Relaxed point defects in Ag2NIO3 (P212121)

Each is one defect in a periodic cell, named by the atoms that it adds and removes. Nearby atoms may have rearranged, and its site needn't be the most stable one. Unless it was free, the lattice is the bulk crystal's, which may come from another functional.

I in place of one N atom (Ag32I17N15O48, charge -1, atomic moments summing to 0.8 μB), relaxed in r2SCAN:
112
Lattice="7.2179 -7.813 0 -7.2179 -7.813 0 0 0 -17.2778" pbc="T T T"
O -2.405 -5.872 -16.832
O 4.409 -5.717 -16.697
Ag 5.243 -8.024 -16.64
I -0.251 -2.564 -16.478
I -0.395 -10.643 -16.253
Ag -1.757 -8.147 -16.195
Ag -5.497 -7.957 -16.13
Ag 1.131 -8.009 -16.094
N -3.241 -5.537 -15.937
N 3.475 -5.495 -15.866
O 2.914 -4.354 -15.874
O -3.633 -4.332 -15.895
O -3.65 -6.38 -15.105
O 3.113 -6.388 -15.071
Ag 1.608 -11.962 -14.438
O 2.322 -9.321 -14.311
O 4.513 -9.216 -14.349
I -0.205 -14.399 -14.219
O -4.769 -9.254 -14.23
I -0.261 -6.433 -14.095
O -2.585 -9.215 -13.999
Ag 1.486 -3.993 -13.983
Ag -1.335 -3.581 -14.022
N 3.41 -8.939 -13.814
Ag -1.147 -11.668 -13.733
N -3.733 -8.885 -13.612
O 3.838 -4.244 -13.098
O -3.48 -4.124 -13.127
O 3.402 -8.24 -12.739
O -3.841 -8.145 -12.575
N 3.761 -5.035 -12.101
N -3.501 -4.931 -12.14
Ag 1.277 -7.593 -11.997
Ag -6.004 -7.498 -11.955
Ag 5.659 -7.926 -11.923
Ag -1.527 -7.906 -11.756
I 0.207 -2.565 -11.77
I 0.229 -10.37 -11.653
O 2.619 -5.364 -11.675
O -4.615 -5.302 -11.683
O 4.812 -5.462 -11.554
O -2.419 -5.333 -11.637
O -3.299 -10.374 -10.621
O 3.967 -10.345 -10.626
N 3.625 -9.398 -9.885
O 4.22 -8.277 -9.936
N -3.647 -9.457 -9.845
O -3.037 -8.344 -9.826
Ag -1.257 -4.109 -9.761
Ag -1.218 -11.929 -9.692
Ag 1.74 -11.864 -9.661
Ag 1.694 -4.081 -9.679
I 0.245 -6.65 -9.467
I 0.316 -14.469 -9.41
O -4.628 -9.629 -9.052
O 2.668 -9.55 -9.06
O -0.985 -2.109 -8.288
O -1.002 -9.937 -8.176
I -3.324 -5.029 -7.878
I 3.878 -5.03 -7.885
Ag 5.315 -7.623 -7.691
Ag -4.821 -7.605 -7.574
Ag -1.895 -7.644 -7.628
Ag 2.347 -7.54 -7.619
N -0.037 -2.286 -7.458
O 0.675 -11.136 -7.438
N 0.012 -10.057 -7.416
O 0.538 -3.418 -7.416
O 0.343 -9.108 -6.667
O 0.317 -1.355 -6.702
O 1.216 -14.109 -5.765
O -0.979 -14.189 -5.703
O -1.028 -6.328 -5.692
O 1.167 -6.323 -5.727
I 3.801 -9.136 -5.647
Ag 2.067 -11.711 -5.455
I -3.407 -9.126 -5.545
Ag 2.002 -3.656 -5.447
N 0.146 -14.535 -5.253
Ag -2.475 -12.005 -5.289
Ag -2.334 -4.115 -5.342
N 0.082 -6.677 -5.207
O -0.319 -11.468 -4.72
O -0.213 -3.461 -4.537
O 0.196 -15.343 -4.269
O 0.09 -7.415 -4.162
N -0.126 -10.644 -3.757
O 1.064 -10.316 -3.505
Ag 4.981 -7.879 -3.51
N -0.24 -2.77 -3.454
Ag -4.848 -7.986 -3.354
Ag 2.204 -8.035 -3.358
I 3.139 -5.208 -3.193
O -1.091 -10.2 -3.101
I -3.701 -5.243 -3.137
Ag -2.044 -7.66 -3.033
O 0.842 -2.382 -2.951
O -1.35 -2.498 -2.932
O -0.291 -5.252 -1.908
O -0.048 -12.727 -1.813
O 5.644 -7.163 -1.576
I 0.274 -14.475 -1.268
Ag -2.201 -11.956 -1.247
O -0.432 -7.325 -1.196
N 0.082 -6.167 -1.141
Ag -2.376 -3.708 -0.965
I -3.659 -9.187 -0.936
Ag 1.945 -3.742 -0.931
Ag 1.871 -11.634 -0.827
I 2.936 -9.105 -0.819
O 0.997 -5.948 -0.282
O -5.515 -6.011 -0.119

I in place of one O atom (Ag32I17N16O47, charge +1), relaxed in r2SCAN:
112
Lattice="7.2179 -7.813 0 -7.2179 -7.813 0 0 0 -17.2778" pbc="T T T"
O -2.63 -5.759 -16.851
O 4.566 -5.777 -16.883
I -0.314 -10.577 -16.451
I -0.34 -2.772 -16.483
Ag -1.738 -8.028 -16.301
Ag 5.457 -8.046 -16.277
Ag -6.025 -7.995 -16.189
Ag 1.219 -8.036 -16.232
N 3.602 -5.599 -16.067
O 3.015 -4.474 -16.055
O 3.031 -12.264 -16.04
N -3.596 -5.576 -16.04
O -3.95 -6.492 -15.267
O 3.252 -6.525 -15.302
O -4.838 -9.367 -14.344
O -2.642 -9.314 -14.268
O 2.336 -9.345 -14.31
I -0.274 -14.304 -14.217
O 4.531 -9.293 -14.242
I -0.233 -6.536 -14.184
Ag 1.529 -11.887 -14.129
Ag 1.527 -4.075 -14.148
Ag -1.272 -3.735 -13.999
Ag -1.254 -11.49 -13.93
N -3.767 -8.984 -13.81
N 3.408 -8.977 -13.771
O -3.406 -4.284 -13.235
O 3.811 -4.309 -13.244
O -3.811 -8.225 -12.779
O 3.373 -8.251 -12.714
Ag -5.981 -7.685 -12.174
N -3.456 -5.053 -12.214
N 3.749 -5.071 -12.221
Ag 1.257 -7.572 -11.989
Ag 5.654 -8.059 -11.915
Ag -1.546 -7.93 -11.928
O -4.59 -5.404 -11.787
O 2.618 -5.366 -11.755
I 0.205 -2.65 -11.8
I 0.202 -10.421 -11.71
O 4.809 -5.504 -11.697
O -2.397 -5.432 -11.659
O -3.238 -10.425 -10.753
O 3.804 -10.479 -10.591
N -3.551 -9.516 -9.955
O -2.945 -8.401 -9.954
Ag -1.209 -12.091 -9.921
O 4.227 -8.441 -9.89
Ag 1.776 -11.989 -9.816
N 3.558 -9.516 -9.823
Ag -1.182 -4.101 -9.786
Ag 1.746 -4.1 -9.692
I 0.409 -14.659 -9.588
I 0.421 -6.676 -9.433
O -4.493 -9.705 -9.115
O 2.627 -9.62 -8.962
O -0.957 -9.742 -8.172
O -0.954 -2.115 -8.216
I -3.155 -5.028 -7.915
I 4.044 -5.019 -7.93
Ag 5.432 -7.62 -7.781
Ag -4.805 -7.705 -7.677
Ag -1.917 -7.509 -7.708
Ag 2.503 -7.51 -7.587
O 0.626 -3.395 -7.403
N 0.023 -2.278 -7.419
N -0.064 -9.874 -7.33
I 0.662 -11.894 -6.923
O 0.383 -1.34 -6.67
O 0.388 -8.966 -6.645
O 1.192 -14.17 -5.768
O 1.243 -6.26 -5.652
O -0.995 -14.268 -5.564
I -3.347 -9.089 -5.56
I 3.938 -9.002 -5.535
O -0.949 -6.356 -5.541
Ag 1.977 -3.714 -5.376
Ag -2.488 -11.923 -5.322
Ag -2.4 -4.177 -5.33
N 0.147 -14.578 -5.154
N 0.19 -6.671 -5.108
Ag 2.203 -11.032 -4.634
O -0.292 -3.489 -4.565
O -0.498 -11.271 -4.206
O 0.276 -15.3 -4.125
O 0.256 -7.449 -4.09
N -0.234 -2.764 -3.511
Ag -4.819 -8.137 -3.305
Ag 2.396 -7.954 -3.325
N -0.391 -10.477 -3.228
Ag -2.041 -7.622 -3.189
Ag 5.179 -7.625 -3.054
I -3.836 -5.25 -3.065
I 3.361 -5.164 -3.097
O 0.903 -2.451 -3.064
O -1.29 -2.395 -2.947
O 0.78 -10.153 -2.847
O -1.403 -10.022 -2.644
O -0.364 -13.105 -2.009
O -0.317 -5.241 -2.004
N 0.03 -13.997 -1.229
O -0.609 -7.282 -1.246
O 6.721 -7.343 -1.236
N 0.009 -6.174 -1.232
Ag -2.377 -3.737 -1.033
Ag 1.807 -3.707 -1.019
Ag -2.481 -11.516 -0.93
Ag 1.885 -11.527 -0.938
I 3.291 -8.978 -0.828
I -4.007 -8.948 -0.74
O 0.973 -13.766 -0.408
O 0.974 -6.016 -0.417

O in place of one Ag atom (Ag31I16N16O49, charge +1), loosely relaxed in r2SCAN:
112
Lattice="7.2179 -7.813 0 -7.2179 -7.813 0 0 0 -17.2778" pbc="T T T"
O -2.642 -5.782 -16.905
O 4.579 -5.641 -16.904
I -0.22 -10.517 -16.479
I -0.425 -2.725 -16.46
Ag -1.779 -8.049 -16.296
Ag 5.544 -7.932 -16.282
Ag 1.298 -8 -16.225
O 3.03 -12.291 -16.061
Ag -5.93 -8.001 -16.147
N -3.597 -5.6 -16.081
N 3.606 -5.564 -16.09
O 2.95 -4.483 -16.015
O 3.314 -6.56 -15.382
O -3.935 -6.527 -15.31
O -4.799 -9.465 -14.485
O 2.772 -9.401 -14.302
O -2.611 -9.336 -14.305
I -0.203 -6.522 -14.274
I -0.218 -14.323 -14.191
Ag 1.576 -12.039 -14.066
Ag -1.249 -11.566 -14.026
Ag 1.616 -4.08 -14.024
Ag -1.287 -3.787 -13.964
N -3.778 -9.045 -13.867
O 4.829 -9.173 -13.61
N 3.574 -8.866 -13.524
O -3.403 -4.397 -13.194
O 3.868 -4.392 -13.188
O -3.898 -8.339 -12.835
O 3.261 -8.017 -12.649
N -3.446 -5.095 -12.111
N 3.856 -5.073 -12.1
Ag 5.99 -8.142 -11.998
Ag -1.688 -8.008 -12.008
Ag 1.073 -7.52 -11.964
I 0.273 -10.369 -11.844
I 0.35 -2.762 -11.807
O -2.369 -5.504 -11.601
O 2.747 -5.399 -11.607
O -4.557 -5.342 -11.6
O 4.94 -5.385 -11.548
O 0.349 -15.149 -10.876
O 4.036 -10.339 -10.734
O -3.347 -10.378 -10.566
N 3.788 -9.385 -9.961
O 4.51 -8.342 -9.961
N -3.662 -9.377 -9.872
O -2.98 -8.314 -9.914
Ag -1.291 -11.716 -9.789
Ag -1.171 -4.164 -9.766
Ag 1.825 -11.731 -9.738
Ag 1.806 -4.061 -9.65
I 0.325 -6.664 -9.405
I 0.269 -14.224 -9.223
O 2.804 -9.463 -9.158
O -4.67 -9.449 -9.099
O -0.963 -2.167 -8.255
O -0.974 -9.901 -8.211
I -3.358 -5.04 -7.903
I 3.937 -5.039 -7.824
Ag 5.307 -7.715 -7.62
Ag -4.776 -7.566 -7.556
Ag -1.856 -7.621 -7.641
O 0.621 -11.202 -7.452
Ag 2.386 -7.561 -7.542
N 0.027 -2.254 -7.456
N 0.007 -10.088 -7.418
O 0.691 -3.329 -7.409
O 0.323 -1.269 -6.737
O 0.354 -9.183 -6.631
O 1.171 -14.118 -5.722
O 1.172 -6.281 -5.678
O -1.017 -14.206 -5.604
O -1.023 -6.369 -5.59
I -3.384 -9.114 -5.543
I 3.799 -9.113 -5.548
Ag 2.032 -11.574 -5.438
Ag 2.039 -3.766 -5.383
Ag -2.399 -11.953 -5.277
Ag -2.403 -4.136 -5.35
N 0.119 -14.51 -5.153
N 0.113 -6.679 -5.135
O -0.242 -11.359 -4.575
O -0.266 -3.49 -4.607
O 0.188 -15.237 -4.105
O 0.168 -7.426 -4.098
N -0.185 -10.604 -3.541
N -0.214 -2.771 -3.547
Ag -4.885 -8.043 -3.37
Ag 2.299 -8.012 -3.349
Ag -2.088 -7.681 -3.174
Ag 5.119 -7.65 -3.176
O 0.947 -10.271 -3.103
I -3.865 -5.232 -3.14
I 3.349 -5.196 -3.082
O 0.918 -2.467 -3.085
O -1.245 -10.221 -2.987
O -1.275 -2.395 -2.992
O -0.345 -13.031 -1.976
O -0.392 -5.241 -2.011
O 6.619 -7.277 -1.254
N 0.006 -13.975 -1.23
O -0.591 -7.294 -1.248
N -0.024 -6.159 -1.243
Ag 1.874 -11.552 -1.051
Ag -2.362 -11.489 -1.074
Ag -2.39 -3.739 -1.097
Ag 1.78 -3.702 -0.961
I -3.962 -9.005 -0.838
I 3.291 -8.968 -0.828
O 0.984 -13.82 -0.43
O 0.939 -5.956 -0.431

O in place of one Ag atom (Ag31I16N16O49, charge -1), loosely relaxed in r2SCAN:
112
Lattice="7.2179 -7.813 0 -7.2179 -7.813 0 0 0 -17.2778" pbc="T T T"
O 4.471 -5.734 -16.925
O -2.523 -5.981 -16.725
I -0.248 -10.638 -16.502
I -0.293 -2.744 -16.422
Ag -1.764 -8.229 -16.263
Ag 5.461 -8.062 -16.306
Ag -6.008 -7.985 -16.269
Ag 1.123 -8.09 -16.146
N -3.508 -5.693 -15.961
N 3.59 -5.518 -16.029
O 3.023 -4.384 -15.993
O -3.927 -4.51 -15.93
O -4.029 -6.595 -15.256
O 3.293 -6.416 -15.21
Ag 1.551 -11.933 -14.301
O -4.851 -9.308 -14.27
O 2.369 -9.34 -14.284
I -0.296 -14.33 -14.172
O 4.562 -9.276 -14.189
O -2.659 -9.249 -14.133
I -0.214 -6.514 -14.141
Ag 1.527 -4.047 -14.071
Ag -1.233 -11.476 -13.99
Ag -1.301 -3.715 -13.94
N 3.431 -8.951 -13.741
N -3.801 -8.928 -13.705
O -3.446 -4.291 -13.153
O 3.836 -4.227 -13.167
O -3.865 -8.185 -12.662
O 3.38 -8.194 -12.707
N -3.475 -5.038 -12.117
N 3.776 -4.997 -12.149
Ag -6.009 -7.561 -11.985
Ag 1.254 -7.601 -11.955
I 0.245 -10.432 -11.765
Ag -1.548 -7.988 -11.834
Ag 5.646 -7.946 -11.832
O 2.64 -5.329 -11.713
I 0.19 -2.597 -11.731
O -4.592 -5.367 -11.638
O -2.398 -5.423 -11.593
O 4.832 -5.397 -11.6
O -3.264 -10.376 -10.628
O 3.938 -10.358 -10.639
N -3.615 -9.444 -9.869
N 3.592 -9.435 -9.869
O -3.001 -8.331 -9.871
O 4.183 -8.312 -9.879
Ag -1.196 -11.904 -9.713
Ag -1.228 -4.141 -9.698
Ag 1.742 -4.083 -9.668
Ag 1.736 -11.902 -9.636
I 0.294 -14.489 -9.431
I 0.339 -6.672 -9.419
O -4.597 -9.604 -9.077
O 2.631 -9.616 -9.052
O -0.926 -9.923 -8.212
O -0.999 -2.107 -8.231
I 3.934 -5.052 -7.873
I -3.309 -5.028 -7.824
Ag -1.871 -7.638 -7.659
Ag -4.83 -7.576 -7.575
Ag 5.341 -7.636 -7.602
Ag 2.41 -7.625 -7.538
O 0.649 -11.189 -7.364
N 0.033 -10.081 -7.386
O 0.591 -3.382 -7.43
N -0.022 -2.27 -7.432
O 0.323 -1.339 -6.669
O 0.354 -9.146 -6.619
O 1.161 -14.114 -5.715
O -0.949 -6.309 -5.735
O 1.245 -6.293 -5.718
O -1.029 -14.185 -5.562
I -3.386 -9.115 -5.589
I 3.857 -9.144 -5.502
Ag 2.041 -3.702 -5.453
Ag -2.368 -11.901 -5.344
Ag 2.033 -11.629 -5.31
N 0.146 -6.634 -5.208
Ag -2.422 -4.232 -5.175
N 0.116 -14.517 -5.146
O -0.245 -3.538 -4.587
O -0.258 -11.363 -4.533
O 0.194 -15.287 -4.131
O 0.139 -7.331 -4.135
N -0.154 -10.503 -3.576
N -0.199 -2.796 -3.535
Ag -4.849 -7.979 -3.403
Ag 2.312 -7.933 -3.43
O 0.988 -10.116 -3.261
Ag 5.127 -7.67 -3.196
I 3.342 -5.152 -3.167
Ag -2.063 -7.496 -3.111
O 0.931 -2.442 -3.106
O -1.196 -10.096 -2.999
I -3.911 -5.258 -3.039
O -1.261 -2.462 -2.967
O -0.494 -13.147 -2.007
O -0.308 -5.226 -1.925
O 6.568 -7.397 -1.279
N -0.116 -14.041 -1.217
O -0.457 -7.301 -1.224
N 0.087 -6.159 -1.18
Ag -2.3 -11.525 -1.135
O 3.142 -10.499 -1.093
Ag 1.891 -3.689 -1.02
I -3.947 -9.002 -0.855
Ag -2.235 -3.938 -0.927
I 3.17 -8.646 -0.799
O 1.043 -5.95 -0.365
O 0.769 -13.824 -0.349

O in place of one N atom (Ag32I16N15O49, charge +1, atomic moments summing to 1.8 μB), loosely relaxed in r2SCAN:
112
Lattice="7.2179 -7.813 0 -7.2179 -7.813 0 0 0 -17.2778" pbc="T T T"
O -2.79 -5.759 -16.845
O 4.339 -5.732 -16.745
I -0.259 -2.802 -16.466
Ag 5.071 -8.058 -16.385
I -0.507 -10.479 -16.316
Ag 1.049 -7.954 -16.127
O 2.716 -12.469 -16.018
Ag -1.875 -7.983 -16.018
N -3.708 -5.654 -15.968
N 3.429 -5.504 -15.884
O 2.889 -4.359 -15.854
O -3.827 -6.519 -15.079
O 3.08 -6.412 -15.096
I -0.31 -14.385 -14.386
O 2.301 -9.316 -14.353
O 4.496 -9.2 -14.364
O -4.78 -9.313 -14.152
I -0.278 -6.364 -14.123
Ag 1.473 -12.023 -13.947
Ag -1.294 -11.653 -13.854
O -2.602 -9.215 -13.874
Ag 1.52 -3.911 -13.865
Ag -1.283 -3.542 -13.853
N 3.369 -8.935 -13.83
N -3.782 -8.896 -13.539
O -3.418 -4.215 -13.215
O 3.791 -4.275 -13.08
O 3.356 -8.261 -12.749
O -3.911 -8.102 -12.538
N -3.429 -4.948 -12.16
Ag -6.074 -7.398 -12.108
N 3.744 -5.057 -12.07
Ag 1.208 -7.595 -11.99
Ag 5.626 -7.874 -11.926
I 0.243 -10.402 -11.756
Ag -1.578 -7.924 -11.743
O -4.542 -5.286 -11.682
I 0.187 -2.495 -11.685
O 2.612 -5.395 -11.628
O -2.347 -5.298 -11.634
O 4.808 -5.457 -11.538
O -3.269 -10.392 -10.575
O 3.937 -10.359 -10.605
N 3.613 -9.406 -9.86
O 4.196 -8.284 -9.932
N -3.608 -9.471 -9.797
O -2.979 -8.371 -9.768
Ag -1.182 -11.87 -9.674
Ag -1.257 -4.096 -9.68
Ag 1.716 -4.084 -9.668
Ag 1.775 -11.845 -9.635
I 0.337 -14.413 -9.483
I 0.288 -6.653 -9.454
O -4.597 -9.635 -9.011
O 2.678 -9.565 -9.007
O -1.042 -2.011 -8.26
O -0.908 -9.893 -8.162
I -3.302 -5.054 -7.786
I 3.918 -5.028 -7.821
Ag 5.368 -7.547 -7.695
Ag -4.811 -7.595 -7.584
Ag -1.826 -7.619 -7.566
Ag 2.403 -7.581 -7.576
O 0.468 -3.385 -7.479
N -0.054 -2.225 -7.487
O 0.697 -11.156 -7.377
N 0.075 -10.051 -7.369
O 0.385 -1.316 -6.751
O 0.415 -9.12 -6.6
Ag 2.138 -3.682 -5.715
O -0.918 -14.206 -5.598
O 1.278 -14.215 -5.592
O -0.847 -6.287 -5.611
O 1.35 -6.249 -5.63
Ag 2.146 -11.613 -5.459
I -3.325 -9.153 -5.505
I 3.945 -9.034 -5.468
Ag -2.188 -3.974 -5.394
Ag -2.357 -11.974 -5.27
N 0.174 -14.62 -5.141
N 0.262 -6.607 -5.114
O -0.206 -11.453 -4.561
O 0.008 -3.512 -4.577
O -7.045 -7.673 -4.196
O 0.275 -7.332 -4.055
N -0.05 -10.58 -3.636
N 0.002 -2.825 -3.502
O 1.132 -10.238 -3.359
Ag -4.759 -7.903 -3.431
Ag 2.379 -8.002 -3.308
Ag -1.949 -7.682 -3.196
I -3.558 -5.171 -3.164
Ag 5.217 -7.908 -3.082
O -1.041 -10.11 -3.033
I 3.649 -5.32 -2.983
O -1.098 -2.499 -2.984
O 1.096 -2.488 -2.977
O 0.139 -13.681 -2.192
O -0.209 -5.217 -1.977
O -6.027 -6.595 -1.676
O 0.035 -12.492 -1.569
O -0.553 -7.227 -1.155
N 0.091 -6.14 -1.186
Ag 2.126 -11.761 -0.997
Ag -2.158 -11.698 -0.965
O 5.93 -7.803 -1.043
Ag 2.073 -3.821 -0.989
Ag -2.23 -3.73 -1.045
I 2.96 -9.092 -0.715
I -3.9 -9.021 -0.695
Ag -6.611 -8.414 -0.686
O 1.071 -5.98 -0.38

O in place of one N atom (Ag32I16N15O49, charge -2, atomic moments summing to 0.9 μB), loosely relaxed in r2SCAN:
112
Lattice="7.2179 -7.813 0 -7.2179 -7.813 0 0 0 -17.2778" pbc="T T T"
O 4.413 -5.797 -16.892
O -2.727 -5.927 -16.754
Ag 5.876 -7.914 -16.423
I -0.509 -10.527 -16.191
I -0.373 -3.065 -16.209
O 3.054 -12.299 -15.959
Ag -1.874 -8.023 -16.026
Ag 1.006 -7.861 -16.009
N 3.551 -5.508 -16.005
O 3.112 -4.311 -15.97
N -3.607 -5.63 -15.891
O 3.141 -6.365 -15.194
O -3.911 -6.441 -14.989
I -0.361 -14.384 -14.212
Ag 1.432 -11.962 -14.236
O 2.272 -9.356 -14.225
O -4.938 -9.291 -14.174
O 4.467 -9.294 -14.158
Ag 1.455 -4.007 -14.169
O -2.751 -9.274 -13.969
I -0.3 -6.514 -13.925
Ag -1.385 -11.675 -13.808
N 3.344 -8.971 -13.708
Ag -1.393 -3.687 -13.712
N -3.907 -8.938 -13.582
O 3.651 -4.262 -13.075
O -3.568 -4.238 -13.059
O 3.305 -8.204 -12.669
O -3.972 -8.194 -12.533
N 3.642 -5.053 -12.073
N -3.575 -5.033 -12.062
Ag -6.114 -7.517 -11.994
Ag 5.576 -7.937 -11.936
Ag -1.611 -8.066 -11.843
Ag 1.198 -7.72 -11.83
I 0.228 -10.506 -11.719
O -4.681 -5.402 -11.58
O -2.489 -5.424 -11.563
O 2.535 -5.416 -11.596
O 4.73 -5.442 -11.573
I 0.197 -2.562 -11.64
O 3.96 -10.368 -10.655
O -3.283 -10.406 -10.601
N 3.607 -9.443 -9.89
O 4.191 -8.317 -9.899
N -3.587 -9.467 -9.83
O -2.93 -8.381 -9.83
Ag -1.237 -4.153 -9.755
Ag -1.208 -11.972 -9.724
Ag 1.724 -4.097 -9.689
Ag 1.722 -11.915 -9.618
I 0.28 -14.52 -9.389
I 0.302 -6.715 -9.348
O 2.643 -9.635 -9.079
O -4.562 -9.601 -9.028
O -0.954 -10.006 -8.192
O -1.048 -2.102 -8.218
I -3.268 -5.066 -7.896
I 3.93 -5.055 -7.894
Ag -1.859 -7.69 -7.579
Ag 2.4 -7.69 -7.559
Ag -4.834 -7.595 -7.555
Ag 5.331 -7.649 -7.556
O 0.634 -3.343 -7.578
N -0.019 -2.258 -7.489
O 0.705 -11.206 -7.408
N 0.033 -10.131 -7.397
O 0.338 -1.356 -6.696
O 0.328 -9.193 -6.621
Ag 2.249 -3.847 -5.769
O -0.839 -14.067 -5.73
O 1.286 -6.376 -5.735
O 1.355 -14.046 -5.647
O -0.903 -6.454 -5.599
I -3.385 -9.062 -5.508
I 3.828 -9.077 -5.516
Ag 2.211 -11.594 -5.421
Ag -2.237 -4.096 -5.45
Ag -2.273 -11.92 -5.331
N 0.232 -14.363 -5.145
N 0.239 -6.732 -5.141
O 0.035 -3.801 -4.9
O -0.14 -11.417 -4.67
O 0.316 -7.394 -4.053
O 0.204 -14.989 -4.037
N 0.078 -2.901 -3.98
N -0.029 -10.562 -3.712
O -0.987 -2.412 -3.571
O 1.206 -2.559 -3.54
O 1.133 -10.234 -3.371
Ag -4.803 -7.643 -3.366
O -1.049 -10.103 -3.159
Ag 2.49 -8.047 -3.203
Ag -1.952 -7.552 -3.164
I 3.465 -5.221 -3.174
I -3.449 -5.014 -3.02
Ag 5.173 -7.246 -2.545
O -0.062 -5.138 -2.032
O -0.161 -12.371 -1.68
Ag -2.104 -2.892 -1.39
O 6.062 -8.634 -1.205
O -0.526 -7.114 -1.187
N 0.151 -6.048 -1.198
O -0.01 -13.617 -1.138
Ag -6.292 -8.697 -1.129
Ag -2.336 -11.635 -1.037
I -3.644 -9.026 -0.995
Ag 2.035 -11.56 -0.936
Ag 1.853 -3.601 -0.897
O 1.226 -13.804 -0.63
I 2.833 -8.958 -0.561
O 1.078 -5.898 -0.337

O in place of one I atom (Ag32I15N16O49, charge +1, atomic moments summing to 1.8 μB), loosely relaxed in r2SCAN:
112
Lattice="7.2179 -7.813 0 -7.2179 -7.813 0 0 0 -17.2778" pbc="T T T"
O 4.472 -5.689 -16.823
O -2.932 -5.571 -16.717
I -0.477 -10.476 -16.448
I -0.445 -2.741 -16.441
Ag -6.14 -7.982 -16.166
Ag 1.176 -8.022 -16.243
Ag 5.349 -7.948 -16.163
Ag -1.862 -7.804 -16.21
N 3.529 -5.509 -15.99
O 2.929 -4.389 -15.97
O 2.706 -12.192 -15.786
N -3.826 -5.455 -15.822
O 3.201 -6.431 -15.206
O -4.028 -6.378 -15.01
O 2.37 -9.413 -14.362
O -5.019 -9.249 -14.292
O -2.835 -9.128 -14.262
I -0.281 -14.205 -14.127
O 4.521 -9.066 -14.051
I -0.197 -6.713 -14.01
Ag -1.05 -3.87 -13.958
Ag 1.727 -4.087 -13.914
Ag 1.566 -11.696 -13.837
Ag -1.129 -10.784 -13.762
N -3.958 -8.863 -13.751
N 3.322 -8.944 -13.679
O -3.116 -11.934 -13.155
O -3.212 -4.144 -13.185
O -3.997 -8.179 -12.669
O 3.078 -8.325 -12.594
O 0.438 -10.774 -12.207
N -3.38 -4.903 -12.176
N 3.976 -4.904 -12.158
Ag 5.484 -7.827 -11.967
Ag -6.182 -7.637 -11.967
Ag -1.709 -7.778 -11.919
O 2.826 -5.286 -11.829
O -4.563 -5.141 -11.799
Ag 0.868 -8.713 -11.701
I 0.339 -2.692 -11.711
O -2.39 -5.388 -11.573
O -2.228 -13.116 -11.519
O 4.172 -10.379 -10.718
O -2.974 -10.331 -10.75
Ag -0.481 -11.775 -10.523
N -3.387 -9.467 -9.954
N 3.725 -9.488 -9.969
O -2.853 -8.306 -9.915
O 4.254 -8.339 -9.918
Ag -1.058 -4.193 -9.711
Ag 1.938 -4.166 -9.716
I 0.448 -6.871 -9.64
Ag 2.137 -12.011 -9.543
I 0.428 -14.354 -9.426
O -4.354 -9.711 -9.169
O 2.705 -9.724 -9.232
O -0.659 -10.206 -8.726
O -0.973 -2.116 -8.296
I -3.028 -5.188 -7.834
I 3.963 -5.103 -7.842
N 0.057 -10.252 -7.677
Ag 5.423 -7.618 -7.668
Ag -1.702 -7.785 -7.647
Ag -4.784 -7.691 -7.617
Ag 2.426 -7.62 -7.636
O 0.816 -11.24 -7.466
O 0.686 -3.302 -7.485
N 0.019 -2.224 -7.504
O -0.001 -9.297 -6.852
O 0.322 -1.254 -6.763
O 1.203 -14.134 -5.672
I -3.432 -9.152 -5.56
I 3.73 -9.173 -5.646
O 1.202 -6.386 -5.645
O -0.99 -14.227 -5.535
O -0.988 -6.463 -5.454
Ag 2.038 -3.854 -5.459
Ag -2.414 -11.978 -5.294
Ag 2.006 -11.58 -5.316
Ag -2.398 -4.128 -5.263
N 0.158 -14.523 -5.102
N 0.164 -6.764 -5.048
O -0.246 -3.501 -4.625
O -0.274 -11.343 -4.521
O 0.232 -15.251 -4.048
O 0.259 -7.489 -3.994
N -0.205 -2.772 -3.57
N -0.236 -10.61 -3.469
Ag 2.424 -8.075 -3.373
Ag -4.85 -8.079 -3.316
Ag -2.075 -7.694 -3.205
Ag 5.181 -7.625 -3.158
I -3.874 -5.225 -3.074
I 3.342 -5.224 -3.083
O 0.919 -2.475 -3.09
O 0.887 -10.301 -2.995
O -1.281 -2.388 -3.048
O -1.308 -10.223 -2.94
O -0.398 -13.022 -1.916
O -0.346 -5.157 -1.931
N -0.036 -13.946 -1.154
O 6.598 -7.26 -1.158
O -0.772 -7.169 -1.155
N -0.079 -6.107 -1.158
Ag -2.458 -3.679 -1.079
Ag -2.495 -11.492 -1.033
Ag 1.78 -3.695 -0.989
Ag 1.818 -11.507 -0.915
I 3.25 -8.951 -0.795
I -4.038 -8.919 -0.748
O 0.935 -13.758 -0.349
O 0.899 -5.999 -0.349
